Relaxed structures from a DFT study of SiHN(C(CH3)(NCH3))(CH3) adsorbed on Co(0001)

They can include metastable forms and reference structures, such as a clean host or a free molecule. Learned potentials proposed many of the starting structures, and made any amorphous part.

A slab (C4Co64H10N2Si, net moment 102.1 μB), relaxed in rev-vdW-DF2 with the first 32 atoms held:
81
Lattice="9.913 0 0 -4.9565 8.5849 0 0 0 25" pbc="T T F"
Co 0 1.431 6
Co 2.478 1.431 6
Co 4.957 1.431 6
Co 7.435 1.431 6
Co -1.239 3.577 6
Co 1.239 3.577 6
Co 3.717 3.577 6
Co 6.196 3.577 6
Co -2.478 5.723 6
Co 0 5.723 6
Co 2.478 5.723 6
Co 4.957 5.723 6
Co -3.717 7.87 6
Co -1.239 7.87 6
Co 1.239 7.87 6
Co 3.717 7.87 6
Co 1.239 0.715 8.001
Co 3.717 0.715 8.001
Co 6.196 0.715 8.001
Co 8.674 0.715 8.001
Co 0 2.862 8.001
Co 2.478 2.862 8.001
Co 4.957 2.862 8.001
Co 7.435 2.862 8.001
Co -1.239 5.008 8.001
Co 1.239 5.008 8.001
Co 3.717 5.008 8.001
Co 6.196 5.008 8.001
Co -2.478 7.154 8.001
Co 0 7.154 8.001
Co 2.478 7.154 8.001
Co 4.957 7.154 8.001
Co -0.009 1.425 10.034
Co 2.472 1.422 10.033
Co 4.955 1.426 10.027
Co 7.44 1.429 10.035
Co -1.238 3.587 10.038
Co 1.238 3.571 10.02
Co 3.72 3.566 10.024
Co 6.202 3.576 10.028
Co 4.972 5.729 10.025
Co -3.744 7.87 10.009
Co -1.237 7.863 10.003
Co 1.244 7.858 10.047
Co -2.463 5.723 10.06
Co 0.012 5.72 10.073
Co 2.479 5.726 10.056
Co 3.697 7.853 10.071
Co 3.789 4.983 11.943
Co 1.226 0.725 11.98
Co 3.718 0.727 11.966
Co 6.2 0.733 11.961
Co 8.66 0.691 11.986
Co 0.011 2.844 11.954
Co 2.499 2.845 11.965
Co 4.975 2.86 11.975
Co 7.44 2.857 11.976
Co 1.324 4.949 12.026
Co 6.205 4.979 12.012
Co -0.046 7.208 12.014
Co 4.957 7.15 11.987
Co -2.511 7.254 11.957
Co -1.193 4.987 12.057
Co 2.403 7.115 12.109
N 1.487 6.072 13.622
Si -2.611 5.994 13.757
C 0.163 6.577 13.887
N -0.858 5.514 14.025
H 3.356 5.49 14.415
H 0.341 3.9 14.724
C 2.417 5.945 14.765
H 0.806 8.428 14.824
H -0.939 8.116 14.937
H -1.405 3.736 15.016
C -0.569 4.451 15.008
C 0.051 7.641 14.97
H -3.214 5.904 15.137
H 2.655 6.924 15.212
H 1.986 5.295 15.547
H -0.45 4.877 16.02
H 0.191 7.203 15.977

A slab (C4Co64H10N2Si, net moment 103 μB), relaxed in rev-vdW-DF2 with the first 32 atoms held:
81
Lattice="9.913 0 0 -4.9565 8.5849 0 0 0 25" pbc="T T F"
Co 0 1.431 6
Co 2.478 1.431 6
Co 4.957 1.431 6
Co 7.435 1.431 6
Co -1.239 3.577 6
Co 1.239 3.577 6
Co 3.717 3.577 6
Co 6.196 3.577 6
Co -2.478 5.723 6
Co 0 5.723 6
Co 2.478 5.723 6
Co 4.957 5.723 6
Co -3.717 7.87 6
Co -1.239 7.87 6
Co 1.239 7.87 6
Co 3.717 7.87 6
Co 1.239 0.715 8.001
Co 3.717 0.715 8.001
Co 6.196 0.715 8.001
Co 8.674 0.715 8.001
Co 0 2.862 8.001
Co 2.478 2.862 8.001
Co 4.957 2.862 8.001
Co 7.435 2.862 8.001
Co -1.239 5.008 8.001
Co 1.239 5.008 8.001
Co 3.717 5.008 8.001
Co 6.196 5.008 8.001
Co -2.478 7.154 8.001
Co 0 7.154 8.001
Co 2.478 7.154 8.001
Co 4.957 7.154 8.001
Co -0.014 1.417 10.028
Co 2.492 1.448 10.036
Co 4.968 1.427 10.041
Co -1.261 3.592 9.979
Co 1.264 3.574 10.034
Co 6.187 3.568 10.042
Co -2.48 5.719 10.037
Co 0.003 5.717 10.034
Co 2.484 5.729 10.042
Co 4.948 5.714 10.04
Co -3.712 7.837 9.981
Co -1.239 7.867 10.033
Co 1.246 7.868 10.03
Co 7.474 1.42 10.077
Co 3.707 3.567 10.063
Co 3.731 7.902 10.076
Co 1.254 0.6 11.899
Co -0.088 2.931 11.892
Co 3.728 0.696 11.98
Co 6.214 0.716 11.968
Co 4.962 2.851 11.989
Co 7.43 2.862 11.98
Co -1.248 5.013 11.969
Co 1.231 5.025 11.983
Co 3.712 5.014 11.987
Co 6.189 5.003 11.983
Co -2.477 7.141 11.97
Co 4.949 7.15 11.981
Co 0.001 7.153 11.964
Co 2.492 7.169 11.97
Co 2.493 2.87 12.116
Co 8.774 0.776 12.526
Si 0.985 1.999 13.553
H 2.461 2.83 13.759
H 1.658 8.421 14.104
N 8.491 0.683 14.546
C 7.259 0.011 14.98
N 0.516 1.804 15.242
H 2.512 7.605 15.421
C -0.647 1.126 15.517
H 6.684 0.617 15.699
H 2.098 3.018 15.854
C 1.311 2.408 16.313
H 1.8 1.648 16.942
H 0.7 3.067 16.948
C 8.906 0.913 16.965
H 3.544 8.49 17.116
H 8.127 1.627 17.279
H -0.148 1.038 17.628

A slab (C4Co64H10N2Si, net moment 102.4 μB), relaxed in rev-vdW-DF2 with the first 32 atoms held:
81
Lattice="9.913 0 0 -4.9565 8.5849 0 0 0 25" pbc="T T F"
Co 0 1.431 6
Co 2.478 1.431 6
Co 4.957 1.431 6
Co 7.435 1.431 6
Co -1.239 3.577 6
Co 1.239 3.577 6
Co 3.717 3.577 6
Co 6.196 3.577 6
Co -2.478 5.723 6
Co 0 5.723 6
Co 2.478 5.723 6
Co 4.957 5.723 6
Co -3.717 7.87 6
Co -1.239 7.87 6
Co 1.239 7.87 6
Co 3.717 7.87 6
Co 1.239 0.715 8.001
Co 3.717 0.715 8.001
Co 6.196 0.715 8.001
Co 8.674 0.715 8.001
Co 0 2.862 8.001
Co 2.478 2.862 8.001
Co 4.957 2.862 8.001
Co 7.435 2.862 8.001
Co -1.239 5.008 8.001
Co 1.239 5.008 8.001
Co 3.717 5.008 8.001
Co 6.196 5.008 8.001
Co -2.478 7.154 8.001
Co 0 7.154 8.001
Co 2.478 7.154 8.001
Co 4.957 7.154 8.001
Co 2.48 1.433 10.042
Co 4.971 1.437 10.002
Co 7.441 1.43 10.029
Co -1.226 3.572 10.042
Co 3.713 3.568 10.036
Co 6.202 3.584 10.031
Co -2.479 5.725 10.037
Co 0.027 5.712 10.045
Co 2.472 5.713 10.045
Co 4.953 5.72 10.035
Co -3.713 7.858 10.014
Co -1.24 7.856 10.006
Co 1.249 7.87 10.029
Co 3.727 7.871 10.033
Co 0.001 1.468 10.051
Co 1.241 3.573 10.121
Co 3.806 0.687 11.946
Co -1.279 5.024 11.933
Co 0.004 7.173 11.943
Co 1.177 0.647 11.965
Co 6.211 0.712 11.971
Co 8.673 0.719 11.975
Co 2.529 2.831 12.046
Co 7.422 2.848 11.965
Co 4.982 2.85 11.963
Co 3.719 5.002 11.964
Co 6.185 5.011 11.975
Co 4.941 7.144 11.983
Co -2.487 7.179 11.98
Co 2.478 7.156 11.974
Co 1.243 5.033 12.104
Co -0.014 2.867 12.195
Si 2.547 0.842 13.737
N 0.405 4.215 13.723
N 2.146 2.614 14.051
C 0.724 2.908 14.073
H -0.714 5.937 14.222
C -0.501 4.941 14.637
H -1.457 4.421 14.808
H 4.001 3.139 14.899
H 2.792 4.45 14.902
H -1.147 2.303 15.004
C 2.936 3.368 15.047
H 2.753 0.269 15.12
H 0.165 1.121 15.132
C -0.065 2.196 15.152
H 0.011 5.076 15.607
H 2.644 3.085 16.074
H 0.194 2.587 16.154

A slab (C4Co64H10N2Si, net moment 102.6 μB), relaxed in rev-vdW-DF2 with the first 32 atoms held:
81
Lattice="9.913 0 0 -4.9565 8.5849 0 0 0 25" pbc="T T F"
Co 0 1.431 6
Co 2.478 1.431 6
Co 4.957 1.431 6
Co 7.435 1.431 6
Co -1.239 3.577 6
Co 1.239 3.577 6
Co 3.717 3.577 6
Co 6.196 3.577 6
Co -2.478 5.723 6
Co 0 5.723 6
Co 2.478 5.723 6
Co 4.957 5.723 6
Co -3.717 7.87 6
Co -1.239 7.87 6
Co 1.239 7.87 6
Co 3.717 7.87 6
Co 1.239 0.715 8.001
Co 3.717 0.715 8.001
Co 6.196 0.715 8.001
Co 8.674 0.715 8.001
Co 0 2.862 8.001
Co 2.478 2.862 8.001
Co 4.957 2.862 8.001
Co 7.435 2.862 8.001
Co -1.239 5.008 8.001
Co 1.239 5.008 8.001
Co 3.717 5.008 8.001
Co 6.196 5.008 8.001
Co -2.478 7.154 8.001
Co 0 7.154 8.001
Co 2.478 7.154 8.001
Co 4.957 7.154 8.001
Co 0.008 1.43 10.03
Co 2.484 1.426 10.039
Co 4.96 1.429 10.029
Co 1.243 3.574 10.033
Co 3.727 3.579 10.036
Co 6.222 3.558 10.037
Co -0.01 5.712 10.044
Co 2.481 5.72 10.034
Co 4.956 5.729 10.018
Co -3.72 7.864 10.027
Co -1.23 7.868 10.012
Co 1.253 7.865 10.026
Co 3.723 7.866 10.043
Co 7.444 1.451 10.058
Co -1.257 3.58 10.086
Co -2.468 5.718 10.063
Co 0.011 7.171 11.948
Co 1.247 0.71 11.982
Co 3.718 0.715 11.976
Co 6.191 0.7 11.953
Co 8.698 0.693 11.958
Co 0.033 2.846 11.962
Co 2.486 2.857 11.981
Co 4.942 2.857 11.966
Co 1.259 5.004 11.961
Co 3.714 5.006 11.983
Co 6.121 4.969 11.968
Co 2.49 7.146 11.974
Co 4.975 7.14 11.996
Co -2.46 7.226 11.988
Co 7.431 2.853 12.13
Co -1.204 5.009 12.078
Si -2.903 5.938 13.734
N 7.656 2.822 14.122
N -1.324 4.955 14.236
H 6.278 1.253 14.259
H -0.307 6.78 14.423
H 7.905 0.83 14.843
C 7.149 1.634 14.818
C -1.587 3.711 14.811
H 0.646 5.376 14.946
C -0.363 5.818 14.954
H -3.381 6.257 15.133
H 6.808 1.861 15.84
H -0.68 6.02 15.992
C -1.075 3.453 16.201
H 0.003 3.665 16.241
H -1.221 2.414 16.505
H -1.564 4.112 16.937

A slab (C4Co64H10N2Si, net moment 102.3 μB), relaxed in rev-vdW-DF2 with the first 32 atoms held:
81
Lattice="9.913 0 0 -4.9565 8.5849 0 0 0 25" pbc="T T F"
Co 0 1.431 6
Co 2.478 1.431 6
Co 4.957 1.431 6
Co 7.435 1.431 6
Co -1.239 3.577 6
Co 1.239 3.577 6
Co 3.717 3.577 6
Co 6.196 3.577 6
Co -2.478 5.723 6
Co 0 5.723 6
Co 2.478 5.723 6
Co 4.957 5.723 6
Co -3.717 7.87 6
Co -1.239 7.87 6
Co 1.239 7.87 6
Co 3.717 7.87 6
Co 1.239 0.715 8.001
Co 3.717 0.715 8.001
Co 6.196 0.715 8.001
Co 8.674 0.715 8.001
Co 0 2.862 8.001
Co 2.478 2.862 8.001
Co 4.957 2.862 8.001
Co 7.435 2.862 8.001
Co -1.239 5.008 8.001
Co 1.239 5.008 8.001
Co 3.717 5.008 8.001
Co 6.196 5.008 8.001
Co -2.478 7.154 8.001
Co 0 7.154 8.001
Co 2.478 7.154 8.001
Co 4.957 7.154 8.001
Co 0 1.41 9.997
Co 2.476 1.433 10.024
Co 4.965 1.431 10.026
Co 7.442 1.426 10.028
Co -1.236 3.592 10.024
Co 1.235 3.576 10.022
Co 3.722 3.581 10.037
Co 6.203 3.578 10.031
Co 2.497 5.734 9.998
Co 4.97 5.723 10.04
Co 3.723 7.868 10.034
Co -2.455 5.734 10.076
Co 0.001 5.74 10.087
Co -3.699 7.853 10.051
Co -1.236 7.854 10.073
Co 1.225 7.852 10.058
Co 1.218 0.729 11.944
Co 3.723 0.77 11.933
Co -0.019 2.788 11.947
Co 6.212 0.726 11.966
Co 8.668 0.706 11.972
Co 7.427 2.847 11.967
Co 2.469 2.881 11.982
Co 4.959 2.871 11.967
Co -1.24 4.955 12.044
Co 1.328 5.013 11.957
Co 3.733 5.009 11.983
Co 6.19 5.003 11.973
Co 2.477 7.144 11.965
Co 4.955 7.151 11.982
Co -2.504 7.156 12.097
Co 0.007 7.195 12.199
Si 0.479 3.961 13.743
N -1.368 7.501 13.714
N -0.859 5.191 14.047
C -0.403 6.569 14.074
H 2.664 0.756 14.195
C 3.409 0.066 14.623
H 4.339 0.627 14.806
H 7.667 3.85 14.893
H -2.778 5.551 14.886
C -1.913 4.887 15.038
H 1.054 7.884 15.012
H 0.86 3.486 15.125
H 1.418 6.158 15.14
C 0.603 6.894 15.158
H -1.941 8.283 15.588
H -1.527 5.003 16.067
H 0.131 6.864 16.158
